Relaxed structures: Pm-3m SrTiO3(100) on I-42d CuBSe2(101)

4 cells of SrTiO3(100) on 2 of CuBSe2(101), with [011] along [010]; the film is strained by −0.4% and −4.4% in the plane and +1.8% along its normal. The learned potential PET-MAD placed the film on the substrate, for up to three pairs of terminations. DFT then relaxed up to 6 Å on each side of the interface, with the rest of the substrate held and the rest of the film rigid, and the same atoms of each slab alone.

The interface (16 B, 16 Cu, 60 O, 32 Se, 20 Sr and 20 Ti atoms), relaxed in r2SCAN+rVV10:
164
Lattice="5.2733 0 0 0 10.9908 0 0 0 51.2" pbc="T T F"
Se 3.919 0.525 6.872
Se 1.282 6.02 6.872
Se 3.727 3.812 7.569
Se 1.09 9.307 7.569
B 2.926 1.992 7.755
B 0.29 7.487 7.755
B 2.629 5.412 8.29
B 5.266 10.907 8.29
Se 1.237 1.632 8.685
Se 3.874 7.128 8.685
Cu 5.215 3.471 9.417
Cu 2.579 8.966 9.417
Se 1.568 5.069 10.044
Se 4.205 10.565 10.044
Cu 2.64 1.29 10.576
Cu 0.004 6.785 10.576
Se 3.953 3.096 11.392
Se 1.316 8.592 11.392
B 2.634 4.658 11.768
B 5.271 10.153 11.768
Se 1.075 0.86 12.336
Se 3.712 6.356 12.336
B 0 2.55 12.914
B 2.637 8.046 12.914
Se 1.318 4.124 13.279
Se 3.955 9.619 13.279
Cu 2.637 0.435 14.071
Cu 0 5.931 14.071
Se 4.198 2.125 14.649
Se 1.562 7.621 14.649
Cu 2.637 3.815 15.228
Cu 0 9.311 15.228
Se 1.318 0.127 16.019
Se 3.955 5.622 16.019
B 0 1.7 16.384
B 2.637 7.196 16.384
Se 1.075 3.39 16.963
Se 3.712 8.886 16.963
B 0 5.08 17.541
B 2.637 10.576 17.541
Se 3.955 1.159 17.906
Se 1.318 6.654 17.906
Cu 2.637 2.965 18.698
Cu 0 8.461 18.698
Se 4.192 4.651 19.282
Se 1.554 10.155 19.281
Cu 5.237 0.818 19.873
Cu 2.6 6.304 19.872
Se 1.29 2.639 20.605
Se 3.913 8.144 20.578
B 5.27 4.201 21.02
B 2.633 9.706 21.013
Se 3.691 0.406 21.607
Se 1.037 5.906 21.593
B 2.573 2.124 22.13
B 5.162 7.613 22.103
Se 3.919 3.671 22.533
Se 1.279 9.156 22.519
Cu 0.201 0.21 23.084
Cu 2.815 5.735 23.068
Se 1.778 1.713 23.949
Se 4.444 7.166 23.939
Cu 4.934 2.554 24.332
Cu 2.405 8.204 24.355
O 4.451 2.692 26.219
O 1.773 8.322 26.203
O 4.354 10.928 26.399
Ti 3.029 1.325 26.497
O 1.636 5.545 26.468
O 1.712 0.042 26.607
Ti 0.453 4.106 26.62
Ti 3.06 6.799 26.587
Ti 0.38 9.574 26.594
O 4.279 5.431 26.65
O 1.802 2.808 26.75
O 4.394 8.203 26.776
Sr 0.442 1.344 28.38
Sr 3.054 9.624 28.382
O 3.179 1.366 28.46
O 0.336 4.087 28.493
Sr 3.039 4.099 28.468
Sr 0.37 6.836 28.451
O 2.894 6.887 28.483
O 0.486 9.605 28.474
Ti 3.061 1.353 30.447
O 1.55 2.552 30.423
O 4.512 5.661 30.447
O 4.177 8.41 30.422
O 4.558 0.16 30.471
O 4.179 2.917 30.509
Ti 0.4 4.095 30.495
O 1.878 5.302 30.472
Ti 3.026 6.866 30.476
O 1.53 8.052 30.514
Ti 0.414 9.606 30.485
O 1.918 10.801 30.452
Sr 0.404 1.36 32.445
O 3.041 1.36 32.445
O 0.404 4.108 32.445
Sr 3.041 4.108 32.445
Sr 0.404 6.856 32.445
O 3.041 6.856 32.445
O 0.404 9.603 32.445
Sr 3.041 9.603 32.445
Ti 3.041 1.36 34.431
O 1.722 2.734 34.431
O 4.359 2.734 34.431
Ti 0.404 4.108 34.431
O 1.722 5.482 34.431
O 4.359 5.482 34.431
Ti 3.041 6.856 34.431
O 1.722 8.229 34.431
O 4.359 8.229 34.431
Ti 0.404 9.603 34.431
O 1.722 10.977 34.431
O 4.359 10.977 34.431
Sr 0.404 1.36 36.417
O 3.041 1.36 36.417
O 0.404 4.108 36.417
Sr 3.041 4.108 36.417
Sr 0.404 6.856 36.417
O 3.041 6.856 36.417
O 0.404 9.603 36.417
Sr 3.041 9.603 36.417
Ti 3.041 1.36 38.403
O 1.722 2.734 38.403
O 4.359 2.734 38.403
Ti 0.404 4.108 38.403
O 1.722 5.482 38.403
O 4.359 5.482 38.403
Ti 3.041 6.856 38.403
O 1.722 8.229 38.403
O 4.359 8.229 38.403
Ti 0.404 9.603 38.403
O 1.722 10.977 38.403
O 4.359 10.977 38.403
Sr 0.406 1.363 40.338
Sr 3.043 4.111 40.338
Sr 0.406 6.859 40.338
Sr 3.043 9.606 40.338
O 3.041 1.358 40.37
O 0.404 4.106 40.37
O 3.041 6.854 40.37
O 0.404 9.601 40.37
Ti 3.043 1.362 42.403
O 1.721 2.731 42.362
O 4.359 2.731 42.363
Ti 0.407 4.11 42.403
O 1.723 5.479 42.363
O 4.358 5.479 42.362
Ti 3.043 6.857 42.403
O 1.721 8.226 42.362
O 4.359 8.227 42.363
Ti 0.407 9.605 42.403
O 1.723 10.974 42.363
O 4.358 10.974 42.362
Sr 0.407 1.365 44.168
Sr 3.044 4.113 44.168
Sr 0.407 6.861 44.168
Sr 3.044 9.608 44.168
O 3.041 1.356 44.342
O 0.404 4.104 44.342
O 3.041 6.852 44.342
O 0.404 9.599 44.342

The strained slab of Pm-3m SrTiO3(100) alone (60 O, 20 Sr and 20 Ti atoms), relaxed in r2SCAN+rVV10:
100
Lattice="5.2733 0 0 0 10.9908 0 0 0 32" pbc="T T F"
O 4.374 0.01 7.09
O 1.695 2.714 7.091
O 4.332 2.756 7.09
O 1.738 5.46 7.089
O 4.374 5.506 7.09
O 1.695 8.209 7.091
O 4.333 8.251 7.089
O 1.738 10.955 7.088
Ti 3.026 1.364 7.191
Ti 0.39 4.112 7.191
Ti 3.026 6.86 7.191
Ti 0.39 9.608 7.191
Sr 0.393 1.363 8.945
Sr 3.029 4.11 8.945
Sr 0.393 6.858 8.945
Sr 3.029 9.606 8.945
O 3.03 1.361 9.062
O 0.393 4.11 9.062
O 3.03 6.857 9.062
O 0.393 9.606 9.062
O 1.519 0.181 11.045
O 4.538 2.544 11.044
O 1.902 2.929 11.044
O 4.156 5.292 11.045
O 1.519 5.676 11.045
O 4.539 8.04 11.044
O 1.902 8.424 11.044
O 4.156 10.787 11.045
Ti 3.03 1.362 11.062
Ti 0.393 4.11 11.062
Ti 3.03 6.857 11.062
Ti 0.393 9.605 11.062
Sr 0.392 1.363 13.026
O 3.029 1.363 13.026
O 0.392 4.11 13.026
Sr 3.029 4.11 13.026
Sr 0.392 6.858 13.026
O 3.029 6.858 13.026
O 0.392 9.606 13.026
Sr 3.029 9.606 13.026
Ti 3.029 1.363 15.012
O 1.71 2.736 15.012
O 4.347 2.736 15.012
Ti 0.392 4.11 15.012
O 1.71 5.484 15.012
O 4.347 5.484 15.012
Ti 3.029 6.858 15.012
O 1.71 8.232 15.012
O 4.347 8.232 15.012
Ti 0.392 9.606 15.012
O 1.71 10.98 15.012
O 4.347 10.98 15.012
Sr 0.392 1.363 16.998
O 3.029 1.363 16.998
O 0.392 4.11 16.998
Sr 3.029 4.11 16.998
Sr 0.392 6.858 16.998
O 3.029 6.858 16.998
O 0.392 9.606 16.998
Sr 3.029 9.606 16.998
Ti 3.029 1.363 18.984
O 1.71 2.736 18.984
O 4.347 2.736 18.984
Ti 0.392 4.11 18.984
O 1.71 5.484 18.984
O 4.347 5.484 18.984
Ti 3.029 6.858 18.984
O 1.71 8.232 18.984
O 4.347 8.232 18.984
Ti 0.392 9.606 18.984
O 1.71 10.98 18.984
O 4.347 10.98 18.984
Sr 0.394 1.366 20.92
Sr 3.031 4.114 20.92
Sr 0.394 6.861 20.92
Sr 3.031 9.609 20.92
O 3.029 1.361 20.951
O 0.393 4.108 20.951
O 3.029 6.856 20.951
O 0.393 9.604 20.951
O 1.71 2.733 22.944
O 4.348 2.734 22.945
O 1.711 5.481 22.945
O 4.346 5.481 22.944
O 1.71 8.229 22.944
O 4.348 8.229 22.945
O 1.711 10.977 22.945
O 4.346 10.977 22.944
Ti 3.031 1.365 22.984
Ti 0.395 4.112 22.984
Ti 3.031 6.86 22.984
Ti 0.395 9.608 22.984
Sr 0.395 1.368 24.75
Sr 3.032 4.115 24.75
Sr 0.395 6.863 24.75
Sr 3.032 9.611 24.75
O 3.029 1.359 24.923
O 0.392 4.106 24.923
O 3.029 6.854 24.923
O 0.392 9.602 24.923

The interface (16 B, 16 Cu, 60 O, 32 Se, 20 Sr and 20 Ti atoms), relaxed in r2SCAN+rVV10:
164
Lattice="5.2733 0 0 0 10.9908 0 0 0 51.2" pbc="T T F"
Se 3.919 0.525 6.786
Se 1.282 6.02 6.786
Se 3.727 3.812 7.483
Se 1.09 9.307 7.483
B 2.926 1.992 7.669
B 0.29 7.487 7.669
B 2.629 5.412 8.203
B 5.266 10.907 8.203
Se 1.237 1.632 8.599
Se 3.874 7.128 8.599
Cu 5.215 3.471 9.331
Cu 2.579 8.966 9.331
Se 1.568 5.069 9.957
Se 4.205 10.565 9.957
Cu 2.64 1.29 10.49
Cu 0.004 6.785 10.49
Se 3.953 3.096 11.306
Se 1.316 8.592 11.306
B 2.634 4.658 11.682
B 5.271 10.153 11.682
Se 1.075 0.86 12.25
Se 3.712 6.356 12.25
B 0 2.55 12.828
B 2.637 8.046 12.828
Se 1.318 4.124 13.193
Se 3.955 9.619 13.193
Cu 2.637 0.435 13.985
Cu 0 5.931 13.985
Se 4.198 2.125 14.563
Se 1.562 7.621 14.563
Cu 2.637 3.815 15.142
Cu 0 9.311 15.142
Se 1.318 0.127 15.933
Se 3.955 5.622 15.933
B 0 1.7 16.298
B 2.637 7.196 16.298
Se 1.075 3.39 16.877
Se 3.712 8.886 16.877
B 0 5.08 17.455
B 2.637 10.576 17.455
Se 3.955 1.159 17.82
Se 1.318 6.654 17.82
Cu 2.637 2.965 18.612
Cu 0 8.461 18.612
Se 4.205 4.639 19.209
Se 1.546 10.163 19.175
Cu 5.249 0.846 19.797
Cu 2.611 6.287 19.763
Se 1.326 2.659 20.536
Se 3.901 8.124 20.503
B 2.623 9.719 20.893
B 0.012 4.189 20.957
Se 3.669 0.418 21.501
Se 1.071 5.897 21.499
B 5.192 7.58 22.027
B 2.569 2.13 22.095
Se 1.176 9.236 22.363
Se 3.999 3.624 22.518
Cu 2.874 5.649 22.934
Cu 0.183 0.351 22.967
Cu 2.595 8.082 23.604
Se 1.813 1.704 23.905
Se 4.521 7.083 23.901
Cu 5.182 3.054 24.523
O 5.174 3.214 26.407
O 2.615 0.287 26.691
Sr 5.229 0.378 26.698
Sr 2.601 3.183 26.696
O 2.612 5.926 26.654
Sr 5.266 5.881 26.746
O 0.007 8.725 26.701
Sr 2.62 8.661 26.753
O 1.087 1.61 28.539
Ti 2.613 0.394 28.56
O 3.736 1.993 28.554
O 1.448 4.337 28.559
O 4.106 4.699 28.61
Ti 2.61 5.919 28.559
O 1.102 7.086 28.639
O 3.744 7.468 28.637
Ti 5.258 8.667 28.582
Ti 5.236 3.149 28.674
O 1.505 9.827 28.706
O 4.143 10.237 28.672
O 2.611 0.466 30.627
O 5.251 3.14 30.569
Sr 2.611 3.16 30.64
O 2.605 5.875 30.618
Sr 5.241 5.951 30.645
O 5.244 8.641 30.645
Sr 5.261 0.369 30.653
Sr 2.617 8.648 30.662
Ti 2.612 0.41 32.595
O 1.294 1.784 32.595
O 3.93 1.784 32.595
Ti 5.248 3.158 32.595
O 1.294 4.532 32.595
O 3.93 4.532 32.595
Ti 2.612 5.905 32.595
O 1.294 7.279 32.595
O 3.93 7.279 32.595
Ti 5.248 8.653 32.595
O 1.294 10.027 32.595
O 3.93 10.027 32.595
O 2.612 0.41 34.581
Sr 5.248 0.41 34.581
Sr 2.612 3.158 34.581
O 5.248 3.158 34.581
O 2.612 5.905 34.581
Sr 5.248 5.905 34.581
Sr 2.612 8.653 34.581
O 5.248 8.653 34.581
Ti 2.612 0.41 36.567
O 1.294 1.784 36.567
O 3.93 1.784 36.567
Ti 5.248 3.158 36.567
O 1.294 4.532 36.567
O 3.93 4.532 36.567
Ti 2.612 5.905 36.567
O 1.294 7.279 36.567
O 3.93 7.279 36.567
Ti 5.248 8.653 36.567
O 1.294 10.027 36.567
O 3.93 10.027 36.567
O 2.612 0.41 38.553
Sr 5.248 0.41 38.553
Sr 2.612 3.158 38.553
O 5.248 3.158 38.553
O 2.612 5.905 38.553
Sr 5.248 5.905 38.553
Sr 2.612 8.653 38.553
O 5.248 8.653 38.553
Ti 2.606 0.41 40.505
O 1.3 1.785 40.526
O 3.938 1.78 40.528
Ti 5.242 3.158 40.505
O 1.302 4.528 40.528
O 3.936 4.532 40.526
Ti 2.606 5.905 40.505
O 1.3 7.28 40.526
O 3.938 7.275 40.528
Ti 5.242 8.653 40.505
O 1.302 10.023 40.528
O 3.936 10.028 40.526
O 2.615 0.408 42.502
O 5.252 3.156 42.502
O 2.615 5.904 42.502
O 5.252 8.651 42.502
Sr 5.248 0.412 42.592
Sr 2.612 3.16 42.592
Sr 5.248 5.908 42.592
Sr 2.612 8.655 42.592
Ti 2.612 0.411 44.368
Ti 5.248 3.159 44.368
Ti 2.612 5.907 44.368
Ti 5.248 8.655 44.368
O 1.298 1.783 44.476
O 3.936 1.781 44.481
O 1.299 4.529 44.481
O 3.934 4.53 44.476
O 1.298 7.278 44.476
O 3.936 7.277 44.481
O 1.299 10.024 44.481
O 3.934 10.026 44.476

The strained slab of Pm-3m SrTiO3(100) alone (60 O, 20 Sr and 20 Ti atoms), relaxed in r2SCAN+rVV10:
100
Lattice="5.2733 0 0 0 10.9908 0 0 0 32" pbc="T T F"
O 2.614 0.411 7.077
O 5.253 3.16 7.077
O 2.614 5.906 7.077
O 5.253 8.655 7.077
Sr 5.25 0.417 7.208
Sr 2.616 3.164 7.207
Sr 5.251 5.91 7.207
Sr 2.615 8.66 7.207
Ti 2.614 0.415 9.023
Ti 5.252 3.163 9.024
Ti 2.614 5.911 9.024
Ti 5.252 8.658 9.023
O 1.103 1.592 9.063
O 3.74 1.979 9.06
O 1.492 4.339 9.063
O 4.128 4.727 9.061
O 1.102 7.087 9.062
O 3.739 7.475 9.061
O 1.492 9.834 9.063
O 4.128 10.222 9.06
O 2.615 0.412 11.049
O 5.251 3.16 11.049
O 2.615 5.908 11.049
O 5.251 8.655 11.049
Sr 5.251 0.413 11.096
Sr 2.615 3.161 11.096
Sr 5.251 5.91 11.096
Sr 2.615 8.657 11.096
Ti 2.615 0.413 13.029
O 1.296 1.787 13.029
O 3.933 1.787 13.029
Ti 5.251 3.16 13.029
O 1.296 4.534 13.029
O 3.933 4.534 13.029
Ti 2.615 5.908 13.029
O 1.296 7.282 13.029
O 3.933 7.282 13.029
Ti 5.251 8.656 13.029
O 1.296 10.03 13.029
O 3.933 10.03 13.029
O 2.615 0.413 15.015
Sr 5.251 0.413 15.015
Sr 2.615 3.16 15.015
O 5.251 3.16 15.015
O 2.615 5.908 15.015
Sr 5.251 5.908 15.015
Sr 2.615 8.656 15.015
O 5.251 8.656 15.015
Ti 2.615 0.413 17.001
O 1.296 1.787 17.001
O 3.933 1.787 17.001
Ti 5.251 3.16 17.001
O 1.296 4.534 17.001
O 3.933 4.534 17.001
Ti 2.615 5.908 17.001
O 1.296 7.282 17.001
O 3.933 7.282 17.001
Ti 5.251 8.656 17.001
O 1.296 10.03 17.001
O 3.933 10.03 17.001
O 2.615 0.413 18.987
Sr 5.251 0.413 18.987
Sr 2.615 3.16 18.987
O 5.251 3.16 18.987
O 2.615 5.908 18.987
Sr 5.251 5.908 18.987
Sr 2.615 8.656 18.987
O 5.251 8.656 18.987
Ti 2.608 0.413 20.94
Ti 5.245 3.16 20.94
Ti 2.608 5.908 20.94
Ti 5.245 8.656 20.94
O 1.302 1.787 20.96
O 3.941 1.783 20.962
O 1.305 4.53 20.962
O 3.939 4.535 20.96
O 1.302 7.283 20.96
O 3.941 7.278 20.962
O 1.305 10.026 20.962
O 3.939 10.03 20.96
O 2.618 0.411 22.937
O 5.255 3.159 22.937
O 2.618 5.906 22.937
O 5.255 8.654 22.937
Sr 5.251 0.415 23.026
Sr 2.614 3.163 23.026
Sr 5.251 5.911 23.026
Sr 2.614 8.658 23.026
Ti 2.614 0.414 24.803
Ti 5.251 3.162 24.803
Ti 2.614 5.91 24.803
Ti 5.251 8.657 24.803
O 1.3 1.785 24.911
O 3.939 1.784 24.916
O 1.302 4.532 24.916
O 3.937 4.533 24.911
O 1.3 7.281 24.911
O 3.939 7.279 24.916
O 1.302 10.027 24.916
O 3.937 10.028 24.911

The interface (16 B, 16 Cu, 60 O, 32 Se, 20 Sr and 20 Ti atoms), relaxed in r2SCAN+rVV10:
164
Lattice="5.2733 0 0 0 10.9908 0 0 0 51.2" pbc="T T F"
Se 1.959 2.655 6.739
Se 4.596 8.151 6.739
Cu 0.083 1.523 7.009
Cu 2.72 7.018 7.009
Cu 0.25 3.924 7.791
Cu 2.887 9.419 7.791
Se 3.881 0.511 8.341
Se 1.244 6.006 8.341
B 2.577 2.156 8.639
B 5.213 7.652 8.639
Se 3.709 3.82 9.268
Se 1.072 9.315 9.268
B 0.003 0.025 9.837
B 2.639 5.52 9.837
Se 1.303 1.599 10.204
Se 3.94 7.095 10.204
Cu 5.271 3.41 10.994
Cu 2.634 8.906 10.994
Se 1.562 5.089 11.569
Se 4.199 10.585 11.569
Cu 2.637 1.285 12.144
Cu 0 6.781 12.144
Se 3.955 3.092 12.935
Se 1.318 8.588 12.935
B 2.637 4.666 13.3
B 0 10.161 13.3
Se 1.075 0.86 13.879
Se 3.712 6.356 13.879
B 0 2.55 14.457
B 2.637 8.046 14.457
Se 1.318 4.124 14.822
Se 3.955 9.619 14.822
Cu 2.637 0.435 15.614
Cu 0 5.931 15.614
Se 4.198 2.125 16.192
Se 1.562 7.621 16.192
Cu 2.637 3.815 16.77
Cu 0 9.311 16.77
Se 1.318 0.127 17.562
Se 3.955 5.622 17.562
B 0 1.7 17.927
B 2.637 7.196 17.927
Se 1.075 3.39 18.505
Se 3.712 8.886 18.505
B 5.264 5.089 19.062
B 2.623 10.581 19.078
Se 3.937 1.154 19.449
Se 1.305 6.653 19.446
Cu 2.617 2.95 20.314
Cu 5.259 8.45 20.295
Se 4.191 4.69 20.769
Se 1.553 10.175 20.807
Cu 5.159 0.76 21.439
Cu 2.547 6.283 21.431
Se 1.165 2.603 22.137
Se 3.838 8.121 22.145
B 5.251 4.325 22.5
B 2.608 9.828 22.553
B 2.893 2.266 22.986
B 0.25 7.732 23.051
Se 3.683 0.439 23.29
Se 1.052 5.911 23.265
Se 3.823 3.78 23.85
Se 1.299 9.136 23.978
O 5.207 7.646 26.622
O 5.254 2.134 26.668
O 2.579 4.92 26.656
Sr 2.59 7.654 26.735
Sr 5.217 10.447 26.748
O 2.6 10.457 26.651
Sr 2.597 2.152 26.768
Sr 5.235 4.911 26.758
O 4.106 0.6 28.646
Ti 5.233 2.167 28.589
O 3.717 3.348 28.621
O 1.078 3.738 28.635
Ti 2.591 4.918 28.578
O 4.106 6.094 28.627
O 1.466 6.49 28.62
Ti 5.224 7.667 28.567
O 3.706 8.838 28.611
O 1.07 9.236 28.601
Ti 2.59 10.412 28.581
O 1.474 0.99 28.654
O 5.227 2.174 30.628
O 2.592 4.919 30.622
Sr 5.228 4.919 30.649
Sr 2.591 7.664 30.645
O 5.227 7.671 30.613
O 2.59 10.397 30.621
Sr 5.23 10.409 30.648
Sr 2.594 2.172 30.652
O 1.273 0.795 32.589
O 3.91 0.795 32.589
Ti 5.228 2.169 32.589
O 1.273 3.543 32.589
O 3.91 3.543 32.589
Ti 2.592 4.917 32.589
O 1.273 6.291 32.589
O 3.91 6.291 32.589
Ti 5.228 7.664 32.589
O 1.273 9.038 32.589
O 3.91 9.038 32.589
Ti 2.592 10.412 32.589
Sr 2.592 2.169 34.575
O 5.228 2.169 34.575
O 2.592 4.917 34.575
Sr 5.228 4.917 34.575
Sr 2.592 7.664 34.575
O 5.228 7.664 34.575
O 2.592 10.412 34.575
Sr 5.228 10.412 34.575
O 1.273 0.795 36.561
O 3.91 0.795 36.561
Ti 5.228 2.169 36.561
O 1.273 3.543 36.561
O 3.91 3.543 36.561
Ti 2.592 4.917 36.561
O 1.273 6.291 36.561
O 3.91 6.291 36.561
Ti 5.228 7.664 36.561
O 1.273 9.038 36.561
O 3.91 9.038 36.561
Ti 2.592 10.412 36.561
Sr 2.592 2.169 38.547
O 5.228 2.169 38.547
O 2.592 4.917 38.547
Sr 5.228 4.917 38.547
Sr 2.592 7.664 38.547
O 5.228 7.664 38.547
O 2.592 10.412 38.547
Sr 5.228 10.412 38.547
O 1.279 0.796 40.52
O 3.918 0.791 40.522
Ti 5.222 2.169 40.5
O 1.282 3.539 40.522
O 3.916 3.543 40.52
Ti 2.586 4.917 40.5
O 1.279 6.291 40.52
O 3.918 6.287 40.522
Ti 5.222 7.664 40.5
O 1.282 9.034 40.522
O 3.916 9.039 40.52
Ti 2.586 10.412 40.5
O 5.231 2.167 42.497
O 2.595 4.915 42.497
O 5.231 7.663 42.497
O 2.595 10.41 42.497
Sr 2.591 2.171 42.586
Sr 5.228 4.919 42.586
Sr 2.591 7.667 42.586
Sr 5.228 10.414 42.586
Ti 5.228 2.171 44.363
Ti 2.591 4.918 44.363
Ti 5.228 7.666 44.363
Ti 2.591 10.414 44.363
O 1.277 0.794 44.471
O 3.916 0.793 44.476
O 1.279 3.54 44.476
O 3.914 3.542 44.471
O 1.277 6.289 44.471
O 3.916 6.288 44.476
O 1.279 9.036 44.476
O 3.914 9.037 44.471
